Computed properties of Be3AlPBi2 (P-6m2)

Be3AlPBi2 was built from Zn3InPAs2 (P-6m2; itself a randomly generated crystal) by replacing Zn by Be, then replacing As by Bi, then replacing In by Al.

Method
The geometry is from PBE (VASP, 450 eV cutoff) under symmetry constraints. Values from the machine-learned potential PET-MAD-S 1.6 follow a separate relaxation.

Computing times, on virtual CPUs of a shared server
Method | k-points | One run
PBE (VASP) | 12×12×3 | 70 s on 1 CPU
PET-MAD-S 1.6 | n/a | under 1 s on 1 CPU
One run is the wall time to compute the 7-atom cell from scratch, at fixed geometry with those k-points, plus any analysis of its bands, orbitals and charges, which differs between methods.

The cell's proportions changed by 22% as it relaxed. A machine-learned potential finds that this structure, once disturbed, distorts and gains at least 92 meV per atom. The density of states is a broadened average over interpolated bands, and can be 20% or more from the value at the Fermi level itself. The formation energy's elemental references include orthorhombic P.

Structure
The crystal is hexagonal (P-6m2). Its primitive cell in extended XYZ format, in Å:
7
Lattice="3.8184 0 0 -1.9092 3.3068 0 0 0 11.1479" pbc="T T T"
P 1.909 1.102 5.574
Be 1.909 1.102 3.47
Be 0 2.205 5.574
Be 1.909 1.102 7.678
Bi 0 2.205 2.133
Bi 0 2.205 9.015
Al 0 0 0

Properties
Property | Method and value
Formation energy (eV/atom) | PBE gives 0.257, PET-MAD-S 1.6 gives 0.269
Volume per atom (Å³) | PBE gives 20.11, PET-MAD-S 1.6 gives 19.95
Density of states at E_F (states/eV per atom) | PBE gives 0.24

It has no band gap in PBE, and the states at the Fermi level are mainly Bi p and Be p.

Stability
At 0 K, PET-MAD-S 1.6 finds it unstable, with imaginary vibration at the zone centre (down to 193i cm⁻¹). In PBE it is unstable against its elements.